Relaxed structures: P63/mmc C(0001) on R-3m CsICl2(11-20)

25 cells of C(0001) on 3 of CsICl2(11-20), with [7-5-20] along [1-102]; the film is strained by +1.8% and −0.5% in the plane and +0.3% along its normal. The learned potential PET-MAD placed the film on the substrate, for up to three pairs of terminations. DFT then relaxed up to 6 Å on each side of the interface, with the rest of the substrate held and the rest of the film rigid, and the same atoms of each slab alone.

The interface (C200Cl36Cs18I18), relaxed in r2SCAN+rVV10:
272
Lattice="3.7427 8.1012 0 -12.5879 8.1012 0 0 0 43.2" pbc="T T F"
Cl -0.897 1.787 6.602
Cl -6.26 6.301 6.605
Cl -0.816 6.301 6.605
I -9.874 8.097 6.559
I -4.431 8.097 6.559
I 1.013 8.097 6.559
Cl -8.042 9.888 6.602
Cl -2.598 9.888 6.602
Cl -7.96 14.403 6.605
Cs -3.574 4.049 6.91
Cs 1.869 4.049 6.91
Cs -5.275 12.15 6.91
Cs -7.154 8.097 9.794
Cs -1.71 8.097 9.794
Cs 3.733 8.097 9.794
Cl -2.756 2.339 9.89
I -0.856 4.047 9.891
Cl -4.399 5.757 9.884
Cl 1.044 5.757 9.884
Cl -9.9 10.44 9.89
Cl -4.457 10.44 9.89
I -8 12.148 9.891
I -2.556 12.148 9.891
Cl -6.1 13.858 9.884
Cl -0.808 1.688 13.003
Cs -3.572 4.051 13.003
Cs 1.871 4.051 13.003
Cl -6.337 6.413 13.003
Cl -0.893 6.413 13.003
I -9.866 8.101 13.003
I -4.423 8.101 13.003
I 1.021 8.101 13.003
Cl -7.952 9.789 13.003
Cl -2.509 9.789 13.003
Cs -5.273 12.152 13.003
Cl -8.037 14.515 13.003
Cs 0 0 16.122
Cl -2.764 2.363 16.122
I -6.294 4.051 16.122
I -0.85 4.051 16.122
Cl -4.38 5.739 16.122
Cl 1.063 5.739 16.122
Cs -7.144 8.101 16.122
Cs -1.701 8.101 16.122
Cl -9.909 10.464 16.122
Cl -4.465 10.464 16.122
I -7.995 12.152 16.122
Cl -6.081 13.84 16.122
Cl -0.809 1.702 19.285
Cl -6.337 6.396 19.293
Cl -0.888 6.404 19.285
I -9.863 8.109 19.29
I -4.424 8.095 19.289
I 1.023 8.104 19.282
Cl -7.952 9.807 19.294
Cl -2.514 9.795 19.293
Cl -8.03 14.511 19.293
Cs -3.575 4.05 19.377
Cs -10.71 12.156 19.376
Cs -5.273 12.152 19.381
Cs 0.005 0.016 22.367
Cs -7.142 8.102 22.369
Cs -1.7 8.089 22.369
Cl -2.696 2.281 22.53
I -0.842 4.058 22.53
Cl 1.011 5.834 22.526
Cl -4.413 10.344 22.546
Cl -4.467 5.81 22.561
Cl -9.823 10.391 22.566
I -2.57 12.128 22.553
I -7.982 12.176 22.557
Cl -6.137 13.959 22.551
C 0.45 1.394 26.114
C -2.014 1.715 26.124
C -0.678 2.253 26.129
C -3.139 2.577 26.129
C -0.46 3.659 26.147
C -2.922 3.985 26.136
C 0.876 4.198 26.136
C -5.384 4.309 26.14
C -1.585 4.521 26.146
C -4.048 4.846 26.134
C -6.511 5.169 26.131
C 1.093 5.604 26.125
C -1.37 5.928 26.129
C 2.429 6.141 26.112
C -3.832 6.252 26.122
C -0.033 6.465 26.119
C -6.298 6.577 26.113
C -2.497 6.789 26.116
C -8.763 6.9 26.107
C -4.96 7.112 26.113
C -11.222 7.224 26.102
C -7.426 7.438 26.104
C 2.642 7.549 26.106
C -9.887 7.763 26.102
C 0.178 7.873 26.106
C -12.35 8.085 26.108
C -2.284 8.199 26.11
C 1.514 8.409 26.108
C -4.747 8.521 26.107
C -0.947 8.736 26.107
C -7.213 8.847 26.106
C -3.411 9.061 26.106
C -9.674 9.171 26.108
C -5.874 9.381 26.104
C -8.338 9.711 26.111
C -10.801 10.031 26.118
C -0.733 10.144 26.124
C -3.196 10.469 26.118
C -5.659 10.787 26.112
C -1.86 11.004 26.132
C -8.123 11.118 26.127
C -4.324 11.327 26.117
C -10.585 11.438 26.128
C -6.784 11.65 26.123
C -9.25 11.978 26.127
C -4.106 12.733 26.124
C -6.568 13.056 26.119
C -9.031 13.384 26.116
C -5.232 13.594 26.116
C -7.694 13.918 26.11
C -0.864 0.86 29.502
C 0.472 1.397 29.499
C -1.991 1.721 29.503
C 0.687 2.804 29.5
C -1.776 3.127 29.504
C -4.238 3.45 29.504
C -0.44 3.664 29.503
C -2.902 3.989 29.505
C -5.366 4.311 29.5
C -0.223 5.072 29.502
C -2.687 5.396 29.504
C 1.113 5.609 29.501
C -5.152 5.718 29.499
C -1.351 5.933 29.503
C -7.614 6.045 29.5
C -3.815 6.255 29.499
C -6.277 6.581 29.497
C -8.742 6.905 29.498
C 1.329 7.016 29.499
C -11.203 7.23 29.496
C -1.135 7.34 29.499
C 2.666 7.553 29.501
C -3.598 7.662 29.501
C 0.202 7.877 29.497
C -6.062 7.988 29.495
C -2.262 8.2 29.501
C -8.524 8.312 29.498
C -4.725 8.524 29.494
C -10.989 8.637 29.495
C -7.188 8.85 29.497
C -9.651 9.173 29.497
C 0.416 9.284 29.5
C -2.049 9.607 29.501
C -4.512 9.931 29.499
C -0.712 10.144 29.499
C -6.976 10.257 29.497
C -3.176 10.468 29.501
C -9.44 10.581 29.5
C -5.639 10.794 29.496
C -8.103 11.117 29.5
C -10.565 11.444 29.502
C -2.959 11.874 29.501
C -5.42 12.201 29.499
C -7.884 12.524 29.499
C -4.084 12.738 29.5
C -10.348 12.85 29.5
C -6.548 13.061 29.498
C -9.011 13.384 29.5
C -6.335 14.469 29.495
C -8.796 14.792 29.499
C 0.498 1.403 32.844
C -1.966 1.727 32.844
C -0.63 2.266 32.845
C -3.094 2.591 32.845
C -0.414 3.672 32.844
C -2.877 3.996 32.844
C 0.921 4.211 32.845
C -5.34 4.32 32.844
C -1.542 4.535 32.845
C -4.005 4.859 32.845
C -6.469 5.183 32.845
C 1.137 5.616 32.844
C -1.326 5.94 32.844
C 2.473 6.155 32.845
C -3.789 6.264 32.844
C 0.009 6.479 32.845
C -6.252 6.588 32.844
C -2.454 6.803 32.845
C -8.715 6.912 32.844
C -4.917 7.127 32.845
C -11.179 7.236 32.844
C -7.38 7.451 32.845
C 2.689 7.56 32.844
C -9.843 7.775 32.845
C 0.226 7.884 32.844
C -12.307 8.099 32.845
C -2.238 8.208 32.844
C 1.561 8.423 32.845
C -4.701 8.533 32.844
C -0.902 8.747 32.845
C -7.164 8.857 32.844
C -3.366 9.072 32.845
C -9.627 9.181 32.844
C -5.829 9.396 32.845
C -8.292 9.72 32.845
C -10.755 10.044 32.845
C -0.686 10.153 32.844
C -3.149 10.477 32.844
C -5.612 10.801 32.844
C -1.814 11.016 32.845
C -8.076 11.125 32.844
C -4.277 11.34 32.845
C -10.539 11.449 32.844
C -6.741 11.664 32.845
C -9.204 11.988 32.845
C -4.061 12.745 32.844
C -6.524 13.069 32.844
C -8.987 13.393 32.844
C -5.189 13.608 32.845
C -7.652 13.932 32.845
C -0.819 0.867 36.354
C 0.516 1.406 36.354
C -1.947 1.73 36.354
C 0.733 2.811 36.354
C -1.731 3.135 36.354
C -4.194 3.459 36.354
C -0.395 3.674 36.354
C -2.859 3.999 36.354
C -5.322 4.322 36.354
C -0.179 5.08 36.354
C -2.642 5.404 36.354
C 1.156 5.619 36.354
C -5.105 5.728 36.354
C -1.307 5.943 36.354
C -7.569 6.052 36.354
C -3.77 6.267 36.354
C -6.234 6.591 36.354
C -8.697 6.915 36.354
C 1.372 7.024 36.354
C -11.16 7.239 36.354
C -1.091 7.348 36.354
C 2.707 7.563 36.354
C -3.554 7.672 36.354
C 0.244 7.887 36.354
C -6.017 7.996 36.354
C -2.219 8.211 36.354
C -8.48 8.32 36.354
C -4.682 8.535 36.354
C -10.944 8.644 36.354
C -7.145 8.859 36.354
C -9.608 9.183 36.354
C 0.461 9.292 36.354
C -2.003 9.616 36.354
C -4.466 9.94 36.354
C -0.667 10.155 36.354
C -6.929 10.265 36.354
C -3.131 10.479 36.354
C -9.392 10.588 36.354
C -5.594 10.804 36.354
C -8.057 11.127 36.354
C -10.52 11.452 36.354
C -2.914 11.885 36.354
C -5.377 12.209 36.354
C -7.841 12.533 36.354
C -4.042 12.748 36.354
C -10.304 12.857 36.354
C -6.505 13.072 36.354
C -8.969 13.396 36.354
C -6.289 14.477 36.354
C -8.752 14.801 36.354

The strained slab of P63/mmc C(0001) alone (C200), relaxed in r2SCAN+rVV10:
200
Lattice="3.7427 8.1012 0 -12.5879 8.1012 0 0 0 24" pbc="T T F"
C 0.463 1.423 6.956
C -1.997 1.746 6.957
C -0.662 2.287 6.956
C -3.124 2.607 6.958
C -0.451 3.695 6.957
C -2.915 4.015 6.957
C 0.888 4.228 6.957
C -5.377 4.343 6.957
C -1.579 4.556 6.957
C -4.04 4.878 6.957
C -6.504 5.203 6.957
C 1.102 5.635 6.956
C -1.359 5.962 6.958
C 2.438 6.176 6.957
C -3.82 6.284 6.957
C -0.022 6.499 6.956
C -6.285 6.61 6.958
C -2.485 6.823 6.957
C -8.747 6.933 6.957
C -4.947 7.144 6.957
C -11.213 7.258 6.957
C -7.411 7.473 6.956
C 2.653 7.583 6.958
C -9.875 7.794 6.957
C 0.187 7.906 6.956
C -12.34 8.117 6.956
C -2.276 8.231 6.958
C 1.525 8.441 6.958
C -4.737 8.552 6.956
C -0.939 8.768 6.957
C -7.201 8.881 6.957
C -3.402 9.094 6.957
C -9.662 9.201 6.957
C -5.863 9.413 6.957
C -8.327 9.741 6.955
C -10.788 10.061 6.957
C -0.72 10.175 6.957
C -3.181 10.5 6.958
C -5.643 10.82 6.957
C -1.845 11.037 6.956
C -8.11 11.148 6.957
C -4.308 11.361 6.957
C -10.573 11.468 6.957
C -6.771 11.68 6.957
C -9.237 12.009 6.957
C -4.098 12.768 6.957
C -6.56 13.088 6.956
C -9.022 13.417 6.957
C -5.225 13.628 6.957
C -7.684 13.953 6.956
C -0.859 0.867 10.348
C 0.478 1.405 10.348
C -1.99 1.727 10.348
C 0.694 2.812 10.349
C -1.772 3.135 10.348
C -4.232 3.456 10.348
C -0.434 3.669 10.349
C -2.897 3.999 10.348
C -5.359 4.317 10.349
C -0.221 5.076 10.348
C -2.682 5.406 10.348
C 1.115 5.612 10.349
C -5.148 5.726 10.349
C -1.345 5.94 10.349
C -7.61 6.053 10.349
C -3.811 6.264 10.349
C -6.274 6.59 10.349
C -8.735 6.914 10.35
C 1.332 7.019 10.349
C -11.197 7.236 10.349
C -1.132 7.347 10.348
C 2.669 7.56 10.349
C -3.592 7.672 10.348
C 0.206 7.883 10.349
C -6.053 7.995 10.348
C -2.256 8.211 10.349
C -8.517 8.32 10.349
C -4.718 8.534 10.349
C -10.983 8.644 10.349
C -7.18 8.855 10.349
C -9.645 9.181 10.349
C 0.416 9.291 10.348
C -2.044 9.616 10.348
C -4.504 9.941 10.349
C -0.709 10.152 10.349
C -6.967 10.263 10.349
C -3.167 10.478 10.349
C -9.436 10.589 10.349
C -5.63 10.803 10.348
C -8.097 11.123 10.35
C -10.56 11.453 10.349
C -2.953 11.884 10.349
C -5.414 12.21 10.348
C -7.878 12.531 10.349
C -4.078 12.747 10.348
C -10.342 12.859 10.349
C -9.005 13.394 10.348
C -6.328 14.476 10.348
C -8.791 14.801 10.349
C -6.541 13.068 10.35
C 0.485 1.413 13.741
C -1.978 1.736 13.741
C -0.643 2.276 13.741
C -3.106 2.6 13.741
C -0.426 3.681 13.741
C -2.889 4.005 13.741
C 0.909 4.22 13.741
C -5.353 4.329 13.741
C -1.554 4.544 13.741
C -4.018 4.868 13.741
C -6.481 5.192 13.741
C 1.125 5.625 13.741
C -1.338 5.949 13.741
C 2.46 6.164 13.741
C -3.801 6.273 13.741
C -0.003 6.488 13.741
C -6.264 6.597 13.741
C -2.466 6.812 13.741
C -8.728 6.921 13.741
C -4.929 7.136 13.741
C -11.191 7.245 13.741
C -7.393 7.46 13.741
C 2.677 7.569 13.741
C -9.856 7.784 13.741
C 0.213 7.894 13.741
C -12.319 8.108 13.741
C -2.25 8.217 13.741
C 1.548 8.432 13.741
C -4.713 8.542 13.741
C -0.915 8.757 13.741
C -7.176 8.866 13.741
C -3.378 9.081 13.741
C -9.639 9.19 13.741
C -5.841 9.405 13.741
C -8.304 9.729 13.741
C -10.767 10.053 13.741
C -0.698 10.162 13.741
C -3.162 10.486 13.741
C -5.625 10.81 13.741
C -1.826 11.025 13.741
C -8.088 11.134 13.741
C -4.29 11.349 13.741
C -10.551 11.458 13.741
C -6.753 11.673 13.741
C -9.216 11.997 13.741
C -4.073 12.754 13.741
C -6.536 13.078 13.741
C -9 13.402 13.741
C -5.201 13.617 13.741
C -7.665 13.941 13.741
C -0.831 0.876 17.251
C 0.504 1.415 17.251
C -1.959 1.739 17.251
C 0.72 2.821 17.251
C -1.743 3.144 17.251
C -4.206 3.469 17.251
C -0.408 3.684 17.251
C -2.871 4.008 17.251
C -5.334 4.332 17.251
C -0.191 5.089 17.251
C -2.655 5.413 17.251
C 1.144 5.628 17.251
C -5.118 5.737 17.251
C -1.32 5.952 17.251
C -7.581 6.061 17.251
C -3.783 6.276 17.251
C -6.246 6.6 17.251
C -8.709 6.924 17.251
C 1.36 7.033 17.251
C -11.172 7.248 17.251
C -1.103 7.357 17.251
C 2.695 7.572 17.251
C -3.566 7.681 17.251
C 0.232 7.896 17.251
C -6.03 8.005 17.251
C -2.231 8.22 17.251
C -8.493 8.329 17.251
C -4.694 8.544 17.251
C -10.956 8.653 17.251
C -7.158 8.868 17.251
C -9.621 9.192 17.251
C 0.448 9.301 17.251
C -2.015 9.626 17.251
C -4.478 9.95 17.251
C -0.68 10.165 17.251
C -6.941 10.274 17.251
C -3.143 10.489 17.251
C -9.404 10.598 17.251
C -5.606 10.813 17.251
C -8.069 11.137 17.251
C -10.533 11.461 17.251
C -2.927 11.894 17.251
C -5.39 12.218 17.251
C -7.853 12.542 17.251
C -4.055 12.757 17.251
C -10.316 12.866 17.251
C -6.518 13.081 17.251
C -8.981 13.405 17.251
C -6.302 14.486 17.251
C -8.765 14.81 17.251
